Relaxed structures: LiScC2O6

One point defect at a time was put into LiScC2O6: C vacancy; O vacancy; C interstitial. The perfect cell has 30 atoms. Its lattice was held, and the atoms relaxed.

A neutral C vacancy in LiScC2O6 (R-3), 30-atom cell, spin-polarized, relaxed in HSE06:
29
Lattice="2.3903 -1.3942 5.1293 -4.6948 2.6958 5.1932 -7.0849 -4.091 0.0148" pbc="T T T"
O -1.908 -0.154 1.239
O -3.615 -1.577 1.396
C -2.373 -1.353 1.422
O -6.497 -2.377 1.697
Sc -4.814 -3.12 2.753
O -5.672 -4.774 3.345
O -3.425 -0.007 3.57
C -4.656 -0.184 3.827
O -5.17 -1.345 3.947
O -7.962 -3.467 3.986
O -3.012 -3.095 3.96
O -5.403 0.842 3.999
O -0.948 -0.55 4.133
Li -6.702 -1.027 5.423
Li -2.524 -1.89 5.494
O -3.662 1.476 5.991
C -9.51 -2.642 6.257
O -8.763 -1.62 6.303
O -5.977 -2.701 6.39
O -1.935 0.275 6.529
C -4.709 -2.671 6.621
O -4.076 -1.561 6.601
O -6.223 0.401 6.795
Sc -7.243 -4.005 7.483
Sc -4.257 0.335 7.753
O -7.219 -2.512 8.803
C -6.813 -1.305 8.979
O -5.581 -1.029 9.004
Li -2.563 1.166 10.125

A neutral C vacancy in LiScC2O6 (R-3), 30-atom cell, spin-polarized, relaxed in PBEsol:
29
Lattice="2.3894 -1.3935 5.0588 -4.6943 2.6957 5.1226 -7.0834 -4.0902 0.0148" pbc="T T T"
O -1.901 -0.175 1.219
O -3.65 -1.571 1.378
C -2.393 -1.373 1.398
O -6.448 -2.399 1.583
Sc -4.808 -3.093 2.689
O -5.674 -4.777 3.328
O -3.4 -0.079 3.603
O -7.96 -3.301 3.831
C -4.662 -0.211 3.797
O -3.02 -3.024 3.894
O -5.225 -1.363 3.891
O -5.378 0.854 3.928
O -0.743 -0.43 3.964
Li -2.49 -1.673 5.363
Li -6.812 -1.11 5.361
O -3.661 1.398 5.945
C -9.487 -2.705 6.174
O -8.764 -1.648 6.22
O -5.979 -2.728 6.355
O -1.865 0.215 6.386
C -4.694 -2.682 6.523
O -4.074 -1.554 6.529
O -6.255 0.352 6.688
Sc -0.135 0.043 7.438
Sc -4.327 0.301 7.683
O -7.319 -2.483 8.711
C -6.858 -1.282 8.87
O -5.6 -1.058 8.9
Li -2.525 1.197 10.061

A neutral C vacancy in LiScC2O6 (R-3), 30-atom cell, spin-polarized, relaxed in r2SCAN:
29
Lattice="2.3885 -1.393 5.0696 -4.6922 2.6945 5.1334 -7.0804 -4.0884 0.0148" pbc="T T T"
O -1.89 -0.178 1.231
O -3.644 -1.558 1.375
C -2.389 -1.372 1.397
O -6.453 -2.407 1.563
Sc -4.806 -3.091 2.693
O -5.673 -4.771 3.344
O -3.397 -0.091 3.63
C -4.658 -0.214 3.814
O -7.939 -3.284 3.863
O -3.008 -3.023 3.901
O -5.229 -1.359 3.902
O -5.364 0.852 3.935
O -0.758 -0.413 3.977
Li -2.503 -1.674 5.364
Li -6.814 -1.109 5.364
O -3.653 1.411 5.956
C -9.481 -2.702 6.179
O -8.749 -1.658 6.23
O -5.979 -2.73 6.369
O -1.875 0.213 6.397
C -4.696 -2.691 6.526
O -4.076 -1.567 6.535
O -6.259 0.349 6.692
Sc -0.145 0.043 7.457
Sc -4.319 0.298 7.696
O -7.324 -2.481 8.741
C -6.854 -1.287 8.894
O -5.598 -1.072 8.921
Li -2.517 1.216 10.087

A neutral O vacancy in LiScC2O6 (R-3), 30-atom cell, relaxed in HSE06:
29
Lattice="2.3903 -1.3942 5.1293 -4.6948 2.6958 5.1932 -7.0849 -4.091 0.0148" pbc="T T T"
O -6.441 -2.478 1.331
O -3.652 -1.404 1.312
C -2.375 -1.295 1.329
O -1.849 -0.129 1.325
Sc -4.716 -2.761 2.522
O -5.836 -4.039 3.787
O -3.038 -3.011 3.813
O -5.326 -1.173 3.829
O -0.615 -1.136 3.776
O -3.449 0.001 3.806
C -0.032 0.003 3.804
O -7.804 -3.017 3.878
C -4.729 -0.047 3.861
Li -2.425 -1.477 4.889
Li -4.76 -5.354 5.013
Li -7.093 -1.407 5.155
O -5.999 -2.814 6.501
C -4.722 -2.782 6.48
O -4.113 -1.661 6.481
O -6.333 0.36 6.538
O -8.702 -1.663 6.588
O -3.231 0.978 6.642
C -9.061 -2.897 6.757
Sc -4.638 -0.037 7.733
Sc -7.147 -4.048 7.761
C -7.041 -1.393 9.04
O -5.768 -1.348 8.985
O -7.638 -2.518 9.13
O -3.006 -0.355 9.06

A neutral O vacancy in LiScC2O6 (R-3), 30-atom cell, relaxed in PBEsol:
29
Lattice="2.3894 -1.3935 5.0588 -4.6943 2.6957 5.1226 -7.0834 -4.0902 0.0148" pbc="T T T"
O -6.436 -2.487 1.308
O -3.666 -1.388 1.28
C -2.378 -1.295 1.299
O -1.831 -0.126 1.292
Sc -4.711 -2.759 2.493
O -5.828 -4.041 3.736
O -0.629 -1.141 3.732
O -7.807 -3.003 3.833
O -3.037 -3.004 3.77
O -5.338 -1.175 3.782
C -4.729 -0.044 3.811
O -3.439 -0.005 3.754
C -0.036 0.005 3.756
Li -2.419 -1.47 4.87
Li -4.76 -5.375 4.965
Li -7.078 -1.394 5.081
O -6.008 -2.808 6.399
C -4.72 -2.78 6.382
O -4.104 -1.651 6.378
O -6.343 0.342 6.439
O -8.7 -1.656 6.488
O -3.24 0.974 6.532
C -9.059 -2.899 6.648
Sc -4.643 -0.033 7.627
Sc -7.146 -4.048 7.65
C -7.038 -1.396 8.925
O -5.754 -1.355 8.869
O -3.006 -0.339 8.945
O -7.642 -2.529 9.015

A neutral O vacancy in LiScC2O6 (R-3), 30-atom cell, relaxed in r2SCAN:
29
Lattice="2.3885 -1.393 5.0696 -4.6922 2.6945 5.1334 -7.0804 -4.0884 0.0148" pbc="T T T"
O -6.437 -2.485 1.307
O -3.661 -1.38 1.281
C -2.376 -1.296 1.295
O -1.822 -0.136 1.292
Sc -4.709 -2.76 2.501
O -0.629 -1.137 3.746
O -5.827 -4.046 3.752
O -7.797 -3.004 3.838
O -3.028 -3.003 3.783
O -5.338 -1.17 3.796
C -4.725 -0.045 3.822
O -3.439 -0.012 3.767
C -0.034 0.003 3.769
Li -2.419 -1.473 4.891
Li -4.751 -5.382 4.993
Li -7.076 -1.391 5.098
O -5.999 -2.801 6.41
C -4.715 -2.779 6.391
O -4.096 -1.655 6.388
O -6.349 0.337 6.443
O -8.69 -1.66 6.497
O -3.26 1.004 6.53
C -9.072 -2.896 6.646
Sc -4.644 -0.032 7.642
Sc -7.147 -4.046 7.664
C -7.033 -1.396 8.949
O -5.754 -1.36 8.894
O -7.641 -2.523 9.035
O -2.994 -0.339 8.956

A neutral C interstitial in LiScC2O6 (R-3), 30-atom cell, relaxed in HSE06:
31
Lattice="2.3903 -1.3942 5.1293 -4.6948 2.6958 5.1932 -7.0849 -4.091 0.0148" pbc="T T T"
C -2.371 -1.345 1.233
O -1.821 -0.18 1.22
O -6.523 -2.487 1.282
O -3.655 -1.425 1.274
Sc -4.858 -2.704 2.481
O -5.886 -4.096 3.704
O -7.834 -3.063 3.727
O -5.235 -1.136 3.72
C -0.075 -0.053 3.722
O -0.657 -1.193 3.753
O -3.324 -0.053 3.824
C -4.606 -0.036 3.766
O -3.4 -3.107 3.941
O -7.488 -0.159 4.136
Li -2.349 -1.318 5.095
Li -7.012 -1.346 5.562
C -4.761 -2.772 6.422
C -9.428 -2.723 6.4
O -4.13 -1.669 6.395
O -6.339 0.328 6.389
O -1.678 0.277 6.364
O -3.615 1.341 6.364
O -6.041 -2.785 6.49
O -8.811 -1.6 6.464
Sc -0.033 -0.103 7.646
Sc -4.566 -0.039 7.684
C -6.069 -1.184 8.623
O -2.811 -0.307 8.845
O -7.895 -2.632 8.955
C -7.439 -1.47 8.974
Li -2.441 1.23 10.275

A neutral C interstitial in LiScC2O6 (R-3), 30-atom cell, relaxed in PBEsol:
31
Lattice="2.3894 -1.3935 5.0588 -4.6943 2.6957 5.1226 -7.0834 -4.0902 0.0148" pbc="T T T"
O -3.669 -1.417 1.245
C -2.373 -1.34 1.209
O -1.819 -0.166 1.2
O -6.522 -2.513 1.265
Sc -4.849 -2.703 2.449
O -5.875 -4.092 3.671
O -7.835 -3.039 3.697
O -5.257 -1.152 3.705
O -0.668 -1.192 3.7
C -4.607 -0.049 3.732
C -0.078 -0.044 3.682
O -3.315 -0.087 3.795
O -3.385 -3.085 3.908
O -7.458 -0.099 4.061
Li -2.349 -1.366 5.036
Li 2.247 -1.441 5.019
Li -6.989 -1.361 5.447
C -4.761 -2.786 6.346
C -9.423 -2.714 6.294
O -4.121 -1.676 6.316
O -8.8 -1.582 6.35
O -6.338 0.325 6.294
O -1.673 0.275 6.259
O -3.623 1.351 6.261
O -6.05 -2.794 6.421
Sc -0.058 -0.11 7.558
Sc -4.559 -0.028 7.57
C -6.079 -1.196 8.478
O -2.794 -0.302 8.713
O -7.923 -2.632 8.822
C -7.434 -1.469 8.853

A neutral C interstitial in LiScC2O6 (R-3), 30-atom cell, relaxed in r2SCAN:
31
Lattice="2.3885 -1.393 5.0696 -4.6922 2.6945 5.1334 -7.0804 -4.0884 0.0148" pbc="T T T"
O -3.661 -1.413 1.24
C -2.368 -1.341 1.201
O -1.812 -0.172 1.2
O -6.525 -2.512 1.264
Sc -4.848 -2.7 2.452
O -5.873 -4.097 3.684
O -7.82 -3.035 3.718
O -0.672 -1.182 3.713
O -5.251 -1.149 3.723
C -4.609 -0.046 3.749
C -0.075 -0.043 3.7
O -3.321 -0.079 3.801
O -3.389 -3.082 3.92
O -7.473 -0.13 4.066
Li -2.351 -1.358 5.047
Li 2.249 -1.444 5.028
Li -6.983 -1.376 5.429
C -9.419 -2.714 6.309
O -4.112 -1.682 6.326
O -6.337 0.325 6.289
O -1.682 0.271 6.281
O -3.617 1.358 6.273
O -6.042 -2.787 6.418
C -4.756 -2.784 6.35
O -8.79 -1.591 6.365
Sc -0.048 -0.106 7.573
Sc -4.561 -0.028 7.586
C -6.08 -1.184 8.501
O -2.801 -0.305 8.751
O -7.915 -2.622 8.855
C -7.436 -1.462 8.878
